Relaxed crystal structures

Sr4NiCoFe2O12 (R3m), relaxed in r2SCAN:
{"group": "R3m", "cell": {"a": 5.401, "c": 26.472}, "sites": [["Sr", "3a", 0, 0, 0], ["Sr", "3a", 0, 0, 0.2518], ["Sr", "3a", 0, 0, 0.5037], ["Sr", "3a", 0, 0, 0.7513], ["Ni", "3a", 0, 0, 0.1264], ["Co", "3a", 0, 0, 0.3819], ["Fe", "3a", 0, 0, 0.6272], ["Fe", "3a", 0, 0, 0.8746], ["O", "9b", 0.1713, 0.8287, 0.3327], ["O", "9b", 0.1627, 0.8373, 0.836], ["O", "9b", 0.1659, 0.8341, 0.5847], ["O", "9b", 0.1657, 0.8343, 0.0834]]}

Sr2CrOsO6 (R-3), relaxed in HSE06:
{"group": "R-3", "cell": {"a": 5.52, "c": 13.445}, "sites": [["Sr", "6c", 0, 0, 0.2498], ["Cr", "3a", 0, 0, 0], ["Os", "3b", 0, 0, 0.5], ["O", "18f", 0.5306, -0.002, 0.2496]]}

NaSrRuTcO6 (P21), relaxed in r2SCAN:
{"group": "P2_1", "cell": {"a": 5.482, "b": 5.473, "c": 7.742, "beta": 90}, "sites": [["Sr", "2a", 0.7477, 0.018, 0.0001], ["Na", "2a", 0.7568, 0.9837, 0.5001], ["Tc", "2a", 0.2506, 0.0015, 0.7403], ["Ru", "2a", 0.2506, 0.0012, 0.2577], ["O", "2a", 0.8013, 0.4986, 1], ["O", "2a", 0.6812, 0.508, 0.5017], ["O", "2a", 0.4791, 0.2728, 0.7809], ["O", "2a", 0.9743, 0.2269, 0.7196], ["O", "2a", 0.0242, 0.7248, 0.7199], ["O", "2a", 0.522, 0.7712, 0.7813]]}

NaSrOsTcO6 (P21), relaxed in r2SCAN:
{"group": "P2_1", "cell": {"a": 5.505, "b": 5.492, "c": 7.77, "beta": 90}, "sites": [["Sr", "2a", 0.7476, 0.018, 0], ["Na", "2a", 0.7563, 0.9833, 0.5001], ["Tc", "2a", 0.2505, 0.001, 0.7411], ["Os", "2a", 0.2504, 0.0008, 0.2573], ["O", "2a", 0.802, 0.4979, 0.9979], ["O", "2a", 0.6827, 0.5082, 0.5023], ["O", "2a", 0.4801, 0.2741, 0.7815], ["O", "2a", 0.972, 0.227, 0.7201], ["O", "2a", 0.0231, 0.723, 0.7202], ["O", "2a", 0.5236, 0.7702, 0.7816]]}

KSrOsTcO6 (F-43m), relaxed in r2SCAN:
{"group": "F-43m", "cell": {"a": 7.858}, "sites": [["Tc", "4a", 0, 0, 0], ["Os", "4b", 0.5, 0.5, 0.5], ["Sr", "4c", 0.25, 0.25, 0.25], ["K", "4d", 0.75, 0.75, 0.75], ["O", "24f", 0.252, 0, 0]]}

SrLaCrTcO6 (R3), relaxed in r2SCAN:
{"group": "R3", "cell": {"a": 5.575, "c": 13.416}, "sites": [["Cr", "3a", 0, 0, 0], ["Tc", "3a", 0, 0, 0.5007], ["Sr", "3a", 0, 0, 0.2501], ["La", "3a", 0, 0, 0.7511], ["O", "9b", 0.552, 0.0035, 0.2508], ["O", "9b", 0.4369, -0.0033, 0.7497]]}

Sr4CrOsTc2O12 (P-1), relaxed in r2SCAN:
{"group": "P-1", "cell": {"a": 5.567, "b": 5.537, "c": 7.863, "alpha": 90.4, "beta": 89.97, "gamma": 90.07}, "sites": [["Cr", "1d", 0.5, 0, 0], ["Os", "1c", 0, 0.5, 0], ["Tc", "1f", 0.5, 0, 0.5], ["Tc", "1g", 0, 0.5, 0.5], ["Sr", "2i", 1.0014, 0.0051, 0.2454], ["Sr", "2i", 0.5004, 0.5067, 0.245], ["O", "2i", 0.0371, 0.5031, 0.2472], ["O", "2i", 0.4632, 0.9945, 0.2471], ["O", "2i", 0.7551, 0.2475, 0.0205], ["O", "2i", 0.7474, 0.745, 0.0165], ["O", "2i", 0.7178, 0.2839, 0.4804], ["O", "2i", 0.784, 0.7825, 0.4838]]}

NaSr2OsTc2O9 (P-3), relaxed in r2SCAN:
{"group": "P-3", "cell": {"a": 5.548, "c": 13.459}, "sites": [["Tc", "1a", 0, 0, 0], ["Os", "2d", "1/3", "2/3", 0.1609], ["Tc", "2d", "2/3", "1/3", 0.3291], ["Tc", "1b", 0, 0, 0.5], ["Na", "2d", "2/3", "1/3", 0.076], ["Sr", "2c", 0, 0, 0.2453], ["Sr", "2d", "1/3", "2/3", 0.4158], ["O", "6g", 0.1055, 0.3322, 0.0843], ["O", "6g", 0.542, -0.0098, 0.2488], ["O", "6g", 0.7914, 0.6651, 0.4152]]}

NaSr2OsTc2O9 (C2/m), relaxed in r2SCAN:
{"group": "C2/m", "cell": {"a": 18.428, "b": 5.533, "c": 7.808, "beta": 115.06}, "sites": [["Tc", "2a", 0, 0, 0], ["Tc", "2c", 0, 0, 0.5], ["Os", "4i", 0.3359, 0, 0.3369], ["Tc", "4i", 0.3356, 0, 0.835], ["Na", "4i", 0.4973, 0, 0.2395], ["Sr", "4i", 0.1637, 0, 0.4112], ["Sr", "4i", 0.1633, 0, 0.9146], ["O", "4i", 0.0152, 0, 0.2658], ["O", "4i", 0.3532, 0, 0.6008], ["O", "4i", 0.6861, 0, 0.9335], ["O", "8j", 0.0857, 0.246, 0.0592], ["O", "8j", 0.252, 0.2475, 0.2815], ["O", "8j", 0.415, 0.2521, 0.3868]]}

Sr4CrOsTc2O12 (P21), relaxed in r2SCAN:
{"group": "P2_1", "cell": {"a": 5.571, "b": 5.54, "c": 15.707, "beta": 90.01}, "sites": [["Cr", "2a", 0.2502, 0, 0.1244], ["Tc", "2a", 0.2499, 0.004, 0.3725], ["Tc", "2a", 0.2496, 0.0041, 0.6258], ["Os", "2a", 0.2502, 0.0001, 0.8772], ["Sr", "2a", 0.7493, 0.0013, -0.0001], ["Sr", "2a", 0.7499, 0.9947, 0.246], ["Sr", "2a", 0.7485, 0.0195, 0.5], ["Sr", "2a", 0.7512, 0.9938, 0.7541], ["O", "2a", 0.7902, 0.4994, 0.0002], ["O", "2a", 0.7094, 0.5033, 0.247], ["O", "2a", 0.792, 0.5015, 0.4995], ["O", "2a", 0.7086, 0.5042, 0.753], ["O", "2a", 0.4708, 0.2838, 0.384], ["O", "2a", 0.9704, 0.2246, 0.3629], ["O", "2a", 0.0291, 0.7242, 0.3629], ["O", "2a", 0.5295, 0.7834, 0.384], ["O", "2a", 0.4979, 0.2509, 0.8869], ["O", "2a", 0.9989, 0.2475, 0.8664], ["O", "2a", 0.003, 0.7488, 0.8664], ["O", "2a", 0.5008, 0.7524, 0.8869]]}

Sr4CrOsTc2O12 (Cm), relaxed in r2SCAN:
{"group": "Cm", "cell": {"a": 9.743, "b": 5.578, "c": 9.343, "beta": 90.53}, "sites": [["Sr", "2a", 0, 0, 0], ["Sr", "2a", 0.0362, 0, 0.4898], ["Sr", "2a", 0.3408, 0, 0.7483], ["Sr", "2a", 0.6873, 0, 0.2267], ["Cr", "2a", 0.3312, 0, 0.1034], ["Os", "2a", 0.3696, 0, 0.3699], ["Tc", "2a", 0.6653, 0, 0.8705], ["Tc", "2a", 0.7056, 0, 0.6085], ["O", "2a", 0.1946, 0, 0.2647], ["O", "2a", 0.4818, 0, 0.9655], ["O", "2a", 0.5591, 0, 0.4528], ["O", "2a", 0.8455, 0, 0.7677], ["O", "4b", 0.103, 0.2573, 0.7186], ["O", "4b", 0.2307, 0.2469, 0.0013], ["O", "4b", 0.309, 0.2453, 0.5042], ["O", "4b", 0.4262, 0.2378, 0.2269]]}
